Relaxed structures from a DFT study of chain-C6 adsorbed on Ir(211)

They can include metastable forms and reference structures, such as a clean host or a free molecule. Learned potentials proposed many of the starting structures, and made any amorphous part.

A slab (C6Ir72), relaxed in rev-vdW-DF2 with the first 36 atoms held:
78
Lattice="10.5678 0 0 -2.1136 10.3543 0 0 0 25" pbc="T T F"
Ir 9.511 0.863 6
Ir 7.397 2.589 6
Ir 5.284 4.314 6
Ir 3.17 6.04 6
Ir 1.057 7.766 6
Ir -1.057 9.492 6
Ir 3.523 0 6.788
Ir 1.409 1.726 6.788
Ir -0.705 3.451 6.788
Ir 7.75 5.177 6.788
Ir 5.636 6.903 6.788
Ir 3.523 8.629 6.788
Ir 5.988 0.863 7.575
Ir 3.875 2.589 7.575
Ir 1.761 4.314 7.575
Ir -0.352 6.04 7.575
Ir 8.102 7.766 7.575
Ir 5.988 9.492 7.575
Ir 0 0 8.363
Ir 8.454 1.726 8.363
Ir 6.341 3.451 8.363
Ir 4.227 5.177 8.363
Ir 2.114 6.903 8.363
Ir 0 8.629 8.363
Ir 2.466 0.863 9.151
Ir 0.352 2.589 9.151
Ir 8.806 4.314 9.151
Ir 6.693 6.04 9.151
Ir 4.579 7.766 9.151
Ir 2.466 9.492 9.151
Ir 7.045 0 9.938
Ir 4.932 1.726 9.938
Ir 2.818 3.451 9.938
Ir 0.705 5.177 9.938
Ir -1.409 6.903 9.938
Ir 7.045 8.629 9.938
Ir 9.497 0.846 10.714
Ir 7.388 2.576 10.717
Ir 5.272 4.292 10.713
Ir 3.156 6.014 10.711
Ir 1.034 7.748 10.707
Ir -1.074 9.475 10.711
Ir 5.616 6.882 11.45
Ir 1.402 1.707 11.456
Ir 9.85 3.428 11.465
Ir 7.732 5.151 11.46
Ir 3.486 8.611 11.483
Ir 1.398 10.327 11.475
Ir 5.999 0.889 12.256
Ir 3.877 2.591 12.29
Ir 1.768 4.316 12.272
Ir -0.337 6.035 12.275
Ir 8.108 7.776 12.256
Ir 5.981 9.511 12.257
Ir 0 0.013 13.147
Ir 8.458 1.739 13.145
Ir 6.347 3.451 13.132
Ir 4.24 5.181 13.113
Ir 2.12 6.898 13.069
Ir -0.01 8.628 13.12
Ir 2.417 0.85 13.757
Ir 0.332 2.563 13.775
Ir 8.815 4.326 13.786
Ir 6.684 6.038 13.777
Ir 4.604 7.737 13.76
Ir 2.421 9.446 13.839
Ir 9.079 6.864 14.5
Ir 7.001 8.567 14.499
Ir 4.852 1.739 14.592
Ir 2.851 3.381 14.621
Ir 0.628 5.214 14.601
Ir 4.964 10.305 14.571
C 5.378 0.131 15.658
C 2.203 4.587 15.907
C 2.588 9.35 16
C 1.722 5.779 16.303
C 2.209 8.25 16.616
C 1.949 7.016 16.723

A slab (C6Ir72), relaxed in rev-vdW-DF2 with the first 36 atoms held:
78
Lattice="10.5678 0 0 -2.1136 10.3543 0 0 0 25" pbc="T T F"
Ir 9.511 0.863 6
Ir 7.397 2.589 6
Ir 5.284 4.314 6
Ir 3.17 6.04 6
Ir 1.057 7.766 6
Ir -1.057 9.492 6
Ir 3.523 0 6.788
Ir 1.409 1.726 6.788
Ir -0.705 3.451 6.788
Ir 7.75 5.177 6.788
Ir 5.636 6.903 6.788
Ir 3.523 8.629 6.788
Ir 5.988 0.863 7.575
Ir 3.875 2.589 7.575
Ir 1.761 4.314 7.575
Ir -0.352 6.04 7.575
Ir 8.102 7.766 7.575
Ir 5.988 9.492 7.575
Ir 0 0 8.363
Ir 8.454 1.726 8.363
Ir 6.341 3.451 8.363
Ir 4.227 5.177 8.363
Ir 2.114 6.903 8.363
Ir 0 8.629 8.363
Ir 2.466 0.863 9.151
Ir 0.352 2.589 9.151
Ir 8.806 4.314 9.151
Ir 6.693 6.04 9.151
Ir 4.579 7.766 9.151
Ir 2.466 9.492 9.151
Ir 7.045 0 9.938
Ir 4.932 1.726 9.938
Ir 2.818 3.451 9.938
Ir 0.705 5.177 9.938
Ir -1.409 6.903 9.938
Ir 7.045 8.629 9.938
Ir 9.502 0.851 10.713
Ir 7.403 2.581 10.703
Ir 5.28 4.283 10.688
Ir 3.166 6.018 10.689
Ir 1.051 7.744 10.692
Ir -1.079 9.477 10.701
Ir 1.374 1.704 11.485
Ir 9.841 3.43 11.47
Ir 7.726 5.156 11.468
Ir 5.607 6.876 11.496
Ir 3.512 8.616 11.491
Ir 1.394 10.34 11.472
Ir 3.888 2.594 12.241
Ir 1.751 4.306 12.242
Ir -0.366 6.023 12.233
Ir 8.075 7.763 12.224
Ir 5.997 0.862 12.257
Ir 5.974 9.488 12.274
Ir 2.116 6.92 13.05
Ir 0.022 8.645 13.043
Ir 8.465 1.707 13.125
Ir 6.371 3.453 13.115
Ir 4.297 5.168 13.137
Ir 0.052 0.022 13.273
Ir 2.481 0.958 13.792
Ir 0.352 2.617 13.814
Ir 8.809 4.299 13.798
Ir 6.691 6.042 13.808
Ir 4.53 7.759 13.96
Ir 2.389 9.571 13.96
Ir 4.902 1.725 14.507
Ir 9.067 6.782 14.534
Ir 4.855 10.307 14.51
Ir 2.811 3.461 14.574
Ir 0.62 5.203 14.561
Ir 7.003 8.613 14.57
C 3.311 5.303 14.874
C -1.609 9.146 14.87
C 3.037 6.699 15.038
C 1.607 6.998 15.137
C 1.033 8.363 15.065
C -0.42 8.439 15.165

A slab (C6Ir72), relaxed in rev-vdW-DF2 with the first 36 atoms held:
78
Lattice="10.5678 0 0 -2.1136 10.3543 0 0 0 25" pbc="T T F"
Ir 9.511 0.863 6
Ir 7.397 2.589 6
Ir 5.284 4.314 6
Ir 3.17 6.04 6
Ir 1.057 7.766 6
Ir -1.057 9.492 6
Ir 3.523 0 6.788
Ir 1.409 1.726 6.788
Ir -0.705 3.451 6.788
Ir 7.75 5.177 6.788
Ir 5.636 6.903 6.788
Ir 3.523 8.629 6.788
Ir 5.988 0.863 7.575
Ir 3.875 2.589 7.575
Ir 1.761 4.314 7.575
Ir -0.352 6.04 7.575
Ir 8.102 7.766 7.575
Ir 5.988 9.492 7.575
Ir 0 0 8.363
Ir 8.454 1.726 8.363
Ir 6.341 3.451 8.363
Ir 4.227 5.177 8.363
Ir 2.114 6.903 8.363
Ir 0 8.629 8.363
Ir 2.466 0.863 9.151
Ir 0.352 2.589 9.151
Ir 8.806 4.314 9.151
Ir 6.693 6.04 9.151
Ir 4.579 7.766 9.151
Ir 2.466 9.492 9.151
Ir 7.045 0 9.938
Ir 4.932 1.726 9.938
Ir 2.818 3.451 9.938
Ir 0.705 5.177 9.938
Ir -1.409 6.903 9.938
Ir 7.045 8.629 9.938
Ir 9.495 0.845 10.715
Ir 7.378 2.572 10.717
Ir 5.267 4.293 10.719
Ir 3.158 6.018 10.717
Ir 1.042 7.746 10.715
Ir -1.075 9.469 10.711
Ir 1.39 1.703 11.461
Ir 9.846 3.431 11.463
Ir 7.736 5.158 11.458
Ir 5.62 6.885 11.458
Ir 3.506 8.608 11.463
Ir 1.391 10.331 11.461
Ir 6.005 0.855 12.275
Ir 3.886 2.603 12.27
Ir 1.75 4.329 12.275
Ir -0.336 6.041 12.261
Ir 8.106 7.771 12.303
Ir 5.986 9.507 12.261
Ir 0.006 0.006 13.109
Ir 8.456 1.734 13.133
Ir 2.121 6.906 13.133
Ir 0.005 8.635 13.109
Ir 6.346 3.467 13.152
Ir 4.242 5.185 13.152
Ir 2.463 0.86 13.783
Ir 0.348 2.569 13.773
Ir 8.789 4.28 13.771
Ir 6.683 6.028 13.766
Ir 4.55 7.741 13.771
Ir 2.448 9.483 13.773
Ir 4.872 1.657 14.502
Ir 2.762 3.38 14.502
Ir 6.971 0.01 14.611
Ir 0.729 5.107 14.611
Ir 9.1 6.878 14.571
Ir 7.032 8.566 14.571
C -0.116 6.042 16.029
C 5.943 9.724 16.029
C -0.969 6.844 16.651
C 6.9 9.048 16.652
C 8.806 7.624 17.376
C 7.823 8.426 17.375

A slab (C6Ir72), relaxed in rev-vdW-DF2 with the first 36 atoms held:
78
Lattice="10.5678 0 0 -2.1136 10.3543 0 0 0 25" pbc="T T F"
Ir 9.511 0.863 6
Ir 7.397 2.589 6
Ir 5.284 4.314 6
Ir 3.17 6.04 6
Ir 1.057 7.766 6
Ir -1.057 9.492 6
Ir 3.523 0 6.788
Ir 1.409 1.726 6.788
Ir -0.705 3.451 6.788
Ir 7.75 5.177 6.788
Ir 5.636 6.903 6.788
Ir 3.523 8.629 6.788
Ir 5.988 0.863 7.575
Ir 3.875 2.589 7.575
Ir 1.761 4.314 7.575
Ir -0.352 6.04 7.575
Ir 8.102 7.766 7.575
Ir 5.988 9.492 7.575
Ir 0 0 8.363
Ir 8.454 1.726 8.363
Ir 6.341 3.451 8.363
Ir 4.227 5.177 8.363
Ir 2.114 6.903 8.363
Ir 0 8.629 8.363
Ir 2.466 0.863 9.151
Ir 0.352 2.589 9.151
Ir 8.806 4.314 9.151
Ir 6.693 6.04 9.151
Ir 4.579 7.766 9.151
Ir 2.466 9.492 9.151
Ir 7.045 0 9.938
Ir 4.932 1.726 9.938
Ir 2.818 3.451 9.938
Ir 0.705 5.177 9.938
Ir -1.409 6.903 9.938
Ir 7.045 8.629 9.938
Ir 9.499 0.857 10.698
Ir 7.384 2.582 10.707
Ir 5.287 4.311 10.69
Ir 3.169 6.021 10.698
Ir 1.029 7.762 10.704
Ir -1.073 9.474 10.694
Ir 1.383 1.7 11.468
Ir 9.836 3.433 11.461
Ir 7.736 5.154 11.477
Ir 5.622 6.886 11.494
Ir 3.515 8.615 11.472
Ir 1.402 10.342 11.47
Ir 3.903 2.582 12.244
Ir 1.773 4.297 12.239
Ir 8.102 7.748 12.245
Ir 5.973 0.838 12.273
Ir -0.366 6.027 12.259
Ir 5.968 9.496 12.26
Ir 2.114 6.853 12.998
Ir 10.524 0.017 13.105
Ir 8.443 1.734 13.138
Ir 6.349 3.446 13.14
Ir 4.248 5.132 13.097
Ir 0.035 8.668 13.087
Ir 0.317 2.6 13.785
Ir 8.793 4.322 13.793
Ir 6.686 6.016 13.796
Ir 2.41 0.967 13.861
Ir 4.591 7.701 13.912
Ir 2.464 9.478 14.126
Ir 4.888 1.695 14.517
Ir 2.786 3.417 14.497
Ir 0.688 5.059 14.543
Ir 7.009 8.595 14.546
Ir 4.928 10.325 14.527
Ir -1.358 6.937 14.649
C 2.845 7.522 14.847
C -1.681 9.151 14.891
C -0.398 9.808 15.014
C 0.746 8.955 15.15
C 1.672 6.75 15.209
C 0.489 7.54 15.34

A slab (C6Ir72), relaxed in rev-vdW-DF2 with the first 36 atoms held:
78
Lattice="10.5678 0 0 -2.1136 10.3543 0 0 0 25" pbc="T T F"
Ir 9.511 0.863 6
Ir 7.397 2.589 6
Ir 5.284 4.314 6
Ir 3.17 6.04 6
Ir 1.057 7.766 6
Ir -1.057 9.492 6
Ir 3.523 0 6.788
Ir 1.409 1.726 6.788
Ir -0.705 3.451 6.788
Ir 7.75 5.177 6.788
Ir 5.636 6.903 6.788
Ir 3.523 8.629 6.788
Ir 5.988 0.863 7.575
Ir 3.875 2.589 7.575
Ir 1.761 4.314 7.575
Ir -0.352 6.04 7.575
Ir 8.102 7.766 7.575
Ir 5.988 9.492 7.575
Ir 0 0 8.363
Ir 8.454 1.726 8.363
Ir 6.341 3.451 8.363
Ir 4.227 5.177 8.363
Ir 2.114 6.903 8.363
Ir 0 8.629 8.363
Ir 2.466 0.863 9.151
Ir 0.352 2.589 9.151
Ir 8.806 4.314 9.151
Ir 6.693 6.04 9.151
Ir 4.579 7.766 9.151
Ir 2.466 9.492 9.151
Ir 7.045 0 9.938
Ir 4.932 1.726 9.938
Ir 2.818 3.451 9.938
Ir 0.705 5.177 9.938
Ir -1.409 6.903 9.938
Ir 7.045 8.629 9.938
Ir 9.495 0.843 10.714
Ir 7.384 2.567 10.717
Ir 5.269 4.296 10.717
Ir 3.152 6.022 10.717
Ir 1.041 7.746 10.714
Ir -1.068 9.477 10.717
Ir 9.846 3.428 11.448
Ir 3.503 8.606 11.448
Ir 1.388 1.706 11.458
Ir 7.726 5.157 11.477
Ir 5.621 6.875 11.477
Ir 1.394 10.33 11.458
Ir 8.115 7.782 12.25
Ir 5.989 0.88 12.267
Ir 3.877 2.591 12.265
Ir 1.778 4.318 12.267
Ir -0.358 6.045 12.255
Ir 5.995 9.487 12.255
Ir 0 0.002 13.145
Ir 8.45 1.722 13.132
Ir 6.348 3.46 13.125
Ir 4.234 5.185 13.125
Ir 2.111 6.898 13.133
Ir 0.002 8.629 13.145
Ir 2.437 0.827 13.758
Ir 0.336 2.578 13.774
Ir 8.817 4.27 13.769
Ir 6.682 6.026 13.828
Ir 4.534 7.767 13.769
Ir 2.459 9.474 13.774
Ir 0.652 5.106 14.5
Ir 4.873 10.289 14.499
Ir 4.876 1.642 14.588
Ir 2.747 3.38 14.588
Ir -1.363 6.833 14.571
Ir 6.967 8.659 14.571
C 7.489 7.015 15.608
C 4.149 2.924 15.904
C 6.933 6.332 16.626
C 4.702 3.599 16.911
C 6.272 5.521 17.335
C 5.447 4.511 17.365
